Relaxed structures: P42/nmc ZrO2(101) on C2221 Y3TaO7(110)

2 cells of ZrO2(101) on 1 of Y3TaO7(110), with [10-1] along [1-10]; the film is strained by +3.2% and +1.6% in the plane and −2.2% along its normal. The learned potential PET-MAD placed the film on the substrate, for up to three pairs of terminations. DFT then relaxed up to 6 Å on each side of the interface, with the rest of the substrate held and the rest of the film rigid, and the same atoms of each slab alone.

The interface (98 O, 6 Ta, 18 Y and 28 Zr atoms), relaxed in r2SCAN+rVV10:
150
Lattice="6.424 0 0 0 7.4245 0 0 0 51.2" pbc="T T F"
O 3.732 2.911 6.599
O 6.274 3.998 7.773
O 6.212 7.154 7.759
O 3.835 5.577 7.868
O 2.575 0.383 8.038
Ta 4.356 3.655 8.07
Y 0.972 1.955 8.208
Y 1.386 5.593 8.211
Ta 4.405 7.366 8.396
O 5.034 1.823 8.741
O 2.386 3.604 8.82
O 4.414 7.16 10.24
O 1.075 1.746 10.337
O 4.543 3.871 10.273
O 1.115 5.653 10.392
Y 5.363 1.853 11.06
Y 2.407 3.727 11.06
Y 2.109 0 11.515
Y 5.491 5.468 11.469
O 3.306 1.867 12.085
O 3.402 5.568 12.14
O 6.317 0.188 12.344
O 6.19 3.405 12.44
O 1.991 7.236 13.838
O 5.908 5.568 13.924
O 1.942 4.02 13.989
Ta 0.054 0 14.338
Y 3.046 1.91 14.33
Ta 0.062 3.712 14.326
Y 3.494 5.622 14.335
O 4.599 0.308 14.676
O 0.632 1.856 14.741
O 4.549 3.524 14.827
O 0.35 7.117 16.225
O 0.224 3.9 16.32
O 3.138 1.856 16.525
O 3.221 5.568 16.584
Y 1.034 1.802 17.156
Y 4.434 3.712 17.209
Y 4.208 0 17.526
Y 1.185 5.515 17.578
O 5.422 1.856 18.151
O 5.505 5.568 18.21
O 1.995 0.188 18.414
O 1.869 3.405 18.51
O 4.057 3.999 20.024
O 1.615 5.565 20.025
O 4.067 7.212 19.95
Ta 2.145 0.011 20.442
Y 5.113 1.902 20.38
Ta 2.183 3.693 20.398
Y 5.615 5.61 20.367
O 0.253 0.317 20.678
O 2.745 1.85 20.816
O 0.243 3.505 20.864
O 2.384 3.896 22.41
O 2.227 7.152 22.384
O 5.293 1.852 22.568
O 5.397 5.623 22.55
Y 0.076 3.716 23.183
Y 6.408 0.033 23.406
Y 3.313 1.952 23.519
Y 3.341 5.547 23.616
O 4.252 0.056 24.236
O 1.118 1.988 24.347
O 4.538 3.717 24.449
O 1.095 5.399 24.45
O 6.369 0.024 25.791
O 3.336 1.856 25.912
O 3.383 5.645 25.951
Zr 4.348 0.073 26.283
Zr 1.174 1.748 26.413
Zr 1.171 5.706 26.435
Zr 4.145 3.742 26.49
O 1.885 3.729 26.886
O 2.09 0.03 27.084
O 5.665 2.209 27.133
O 5.696 5.21 27.166
O 4.355 0.018 28.352
O 4.035 3.723 28.551
O 1.375 1.851 28.723
O 1.391 5.606 28.747
Zr 2.13 3.721 29.222
Zr 2.422 0.014 29.265
Zr 5.503 1.85 29.269
Zr 5.507 5.6 29.271
O 6.312 3.724 29.824
O 6.338 0.016 29.853
O 3.619 1.733 30.131
O 3.627 5.732 30.134
O 2.107 0.021 31.268
O 2.107 3.733 31.268
O 5.801 1.869 31.588
O 5.801 5.581 31.588
Zr 0.227 0.014 32.105
Zr 0.227 3.726 32.105
Zr 3.421 1.872 32.185
Zr 3.421 5.584 32.185
O 4.259 0.018 32.712
O 4.259 3.73 32.712
O 1.537 1.87 33.02
O 1.537 5.582 33.02
O 0.029 0.021 34.159
O 0.029 3.733 34.159
O 3.723 1.869 34.479
O 3.723 5.581 34.479
Zr 4.573 0.014 34.996
Zr 4.573 3.726 34.996
Zr 1.343 1.872 35.076
Zr 1.343 5.584 35.076
O 2.181 0.018 35.603
O 2.181 3.73 35.603
O 5.884 1.87 35.911
O 5.884 5.582 35.911
O 4.376 0.021 37.05
O 4.376 3.733 37.05
O 1.646 1.869 37.37
O 1.646 5.581 37.37
Zr 2.496 0.014 37.887
Zr 2.496 3.726 37.887
Zr 5.69 1.872 37.967
Zr 5.69 5.584 37.967
O 0.104 0.018 38.494
O 0.104 3.73 38.494
O 3.806 1.87 38.802
O 3.806 5.582 38.802
O 2.297 3.598 39.933
O 2.297 7.31 39.933
O 6.01 1.925 40.251
O 6.01 5.637 40.251
Zr 0.428 0.101 40.767
Zr 0.428 3.813 40.767
Zr 3.634 2.034 40.864
Zr 3.634 5.746 40.864
O 4.488 0.147 41.381
O 4.488 3.859 41.381
O 1.782 1.686 41.724
O 1.782 5.398 41.724
O 0.222 3.48 42.77
O 0.222 7.192 42.77
O 4.016 2.011 43.077
O 4.016 5.723 43.077
Zr 4.808 0.246 43.593
Zr 4.808 3.958 43.593
Zr 1.538 1.897 43.749
Zr 1.538 5.609 43.749
O 2.504 0.064 44.272
O 2.504 3.776 44.272
O 6.149 1.528 44.593
O 6.149 5.24 44.593

The strained slab of P42/nmc ZrO2(101) alone (56 O and 28 Zr atoms), relaxed in r2SCAN+rVV10:
84
Lattice="6.424 0 0 0 7.4245 0 0 0 33.6" pbc="T T F"
O 6.191 0.37 7.26
O 6.192 4.079 7.265
O 3.416 1.835 7.58
O 3.416 5.547 7.581
Zr 4.381 3.708 8.096
Zr 4.383 7.423 8.097
Zr 1.111 1.662 8.253
Zr 1.113 5.374 8.254
O 1.912 3.604 8.764
O 1.91 7.317 8.763
O 5.688 2.118 9.072
O 5.691 5.835 9.072
O 4.143 0.199 10.123
O 4.144 3.913 10.122
O 1.422 1.76 10.456
O 1.423 5.471 10.455
Zr 2.287 3.588 10.975
Zr 2.286 7.301 10.974
Zr 5.489 1.804 11.076
Zr 5.488 5.517 11.075
O 6.332 3.689 11.593
O 6.332 7.401 11.593
O 3.609 1.996 11.896
O 3.609 5.707 11.897
O 2.11 0.03 13.034
O 2.11 3.743 13.034
O 5.804 1.878 13.354
O 5.804 5.59 13.354
Zr 0.23 0.023 13.871
Zr 0.23 3.736 13.871
Zr 3.424 1.881 13.951
Zr 3.424 5.593 13.951
O 4.262 0.027 14.478
O 4.262 3.739 14.478
O 1.54 1.879 14.786
O 1.54 5.591 14.786
O 0.032 0.03 15.925
O 0.032 3.743 15.925
O 3.726 1.878 16.245
O 3.726 5.59 16.245
Zr 4.576 0.023 16.762
Zr 1.346 1.881 16.842
Zr 4.576 3.736 16.762
Zr 1.346 5.593 16.842
O 2.184 0.027 17.369
O 2.184 3.739 17.369
O 5.887 1.879 17.677
O 5.887 5.591 17.677
O 4.379 0.03 18.817
O 4.379 3.743 18.817
O 1.649 1.878 19.137
O 1.649 5.59 19.137
Zr 2.499 0.023 19.653
Zr 5.693 1.881 19.733
Zr 2.499 3.736 19.653
Zr 5.693 5.593 19.733
O 0.107 0.027 20.26
O 0.107 3.739 20.26
O 3.809 1.879 20.568
O 3.809 5.591 20.568
O 2.3 3.607 21.7
O 2.3 7.32 21.7
O 6.013 1.934 22.017
O 6.013 5.646 22.017
Zr 0.431 0.11 22.533
Zr 0.431 3.822 22.533
Zr 3.637 2.043 22.63
Zr 3.637 5.755 22.63
O 4.491 0.156 23.147
O 4.491 3.868 23.147
O 1.785 1.695 23.49
O 1.785 5.407 23.49
O 0.225 3.489 24.535
O 0.225 7.202 24.535
O 4.019 2.021 24.843
O 4.019 5.733 24.843
Zr 4.811 0.255 25.359
Zr 4.811 3.968 25.359
Zr 1.541 1.906 25.515
Zr 1.541 5.618 25.515
O 2.507 0.073 26.038
O 2.507 3.786 26.038
O 6.152 1.537 26.359
O 6.152 5.249 26.359

The interface (98 O, 6 Ta, 18 Y and 28 Zr atoms), relaxed in r2SCAN+rVV10:
150
Lattice="6.424 0 0 0 7.4245 0 0 0 50.4" pbc="T T F"
O 2.3 3.737 6.613
O 5.466 1.874 6.762
O 5.433 5.501 6.97
Y 3.35 1.954 7.321
Y 0.265 3.684 7.468
Y 3.425 5.281 7.731
Y 6.245 7.416 7.809
O 1.305 1.722 8.381
O 1.406 5.785 8.351
O 4.07 0.171 8.589
O 4.047 3.376 8.745
O 6.279 3.981 10.127
O 6.242 7.205 10.124
O 3.817 5.548 10.198
Y 1.382 5.624 10.549
Y 0.97 1.871 10.566
Ta 4.402 3.713 10.618
Ta 4.317 7.417 10.593
O 2.455 0.242 11.039
O 4.941 1.852 11.004
O 2.455 3.516 11.087
O 4.671 7.117 12.477
O 4.545 3.9 12.573
O 1.036 1.856 12.777
O 1.118 5.568 12.836
Y 5.355 1.802 13.409
Y 2.332 3.712 13.461
Y 2.106 0 13.779
Y 5.507 5.515 13.831
O 3.32 1.856 14.404
O 3.402 5.568 14.462
O 6.317 0.188 14.667
O 6.19 3.405 14.763
O 5.908 5.568 16.247
O 1.991 7.236 16.161
O 1.942 4.02 16.311
Ta 0.062 3.712 16.649
Ta 0.054 0 16.661
Y 3.046 1.91 16.653
Y 3.494 5.622 16.657
O 4.599 0.308 16.999
O 0.632 1.856 17.064
O 4.549 3.524 17.149
O 0.35 7.117 18.547
O 0.224 3.9 18.643
O 3.133 1.864 18.859
O 3.159 5.566 18.892
Y 1.052 1.808 19.496
Y 4.438 3.705 19.554
Y 4.214 0.018 19.782
Y 1.137 5.517 19.886
O 5.477 1.803 20.398
O 5.405 5.597 20.419
O 1.969 0.204 20.868
O 1.76 3.398 20.952
O 4.152 3.723 22.052
O 1.254 5.56 22.135
O 4.19 7.4 22.135
Y 5.278 1.866 22.64
Y 5.42 5.545 22.602
Ta 2.256 3.809 22.746
Ta 2.264 7.249 22.773
O 2.65 1.857 23.186
O 0.386 0.196 23.402
O 0.328 3.524 23.467
O 3.136 5.542 23.457
O 5.071 1.653 24.801
O 5.393 5.572 24.795
O 2.508 7.404 24.931
O 2.481 3.729 24.956
Zr 3.21 1.863 25.503
Zr 0.067 0.038 25.556
Zr 0.161 3.823 25.586
Zr 3.473 5.568 25.625
O 0.945 1.882 26.076
O 1.071 5.608 26.131
O 4.668 3.75 26.416
O 4.644 7.229 26.505
O 3.166 1.81 27.542
O 3.161 5.456 27.667
O 0.436 0.033 27.844
O 0.448 3.737 27.855
Zr 1.286 1.896 28.404
Zr 1.26 5.624 28.397
Zr 4.485 0.011 28.517
Zr 4.476 3.728 28.483
O 5.338 1.856 28.999
O 5.356 5.567 29.013
O 2.611 3.596 29.334
O 2.592 7.406 29.313
O 1.112 1.843 30.455
O 1.112 5.555 30.455
O 4.806 3.69 30.775
O 4.806 7.402 30.775
Zr 5.656 1.835 31.292
Zr 5.656 5.548 31.292
Zr 2.427 3.693 31.372
Zr 2.427 7.406 31.372
O 3.264 1.839 31.899
O 3.264 5.551 31.899
O 0.543 3.691 32.207
O 0.543 7.404 32.207
O 5.459 1.843 33.347
O 5.459 5.555 33.347
O 2.729 3.69 33.667
O 2.729 7.402 33.667
Zr 3.579 1.835 34.184
Zr 3.579 5.548 34.184
Zr 0.349 3.693 34.263
Zr 0.349 7.406 34.263
O 1.187 1.839 34.79
O 1.187 5.551 34.79
O 4.889 3.691 35.098
O 4.889 7.404 35.098
O 3.381 1.843 36.238
O 3.381 5.555 36.238
O 0.651 3.69 36.558
O 0.651 7.402 36.558
Zr 1.501 1.835 37.075
Zr 1.501 5.548 37.075
Zr 4.696 3.693 37.154
Zr 4.696 7.406 37.154
O 5.533 1.839 37.681
O 5.533 5.551 37.681
O 2.812 3.691 37.99
O 2.812 7.404 37.99
O 1.302 1.707 39.121
O 1.302 5.42 39.121
O 5.015 0.034 39.438
O 5.015 3.746 39.438
Zr 5.857 1.922 39.954
Zr 5.857 5.634 39.954
Zr 2.64 0.143 40.052
Zr 2.64 3.855 40.052
O 3.494 1.968 40.569
O 3.494 5.68 40.569
O 0.788 3.507 40.912
O 0.788 7.219 40.912
O 5.652 1.589 41.957
O 5.652 5.302 41.957
O 3.022 0.12 42.264
O 3.022 3.833 42.264
Zr 3.814 2.067 42.78
Zr 3.814 5.78 42.78
Zr 0.544 0.006 42.936
Zr 0.544 3.718 42.936
O 1.51 1.886 43.46
O 1.51 5.598 43.46
O 5.155 3.349 43.781
O 5.155 7.061 43.781
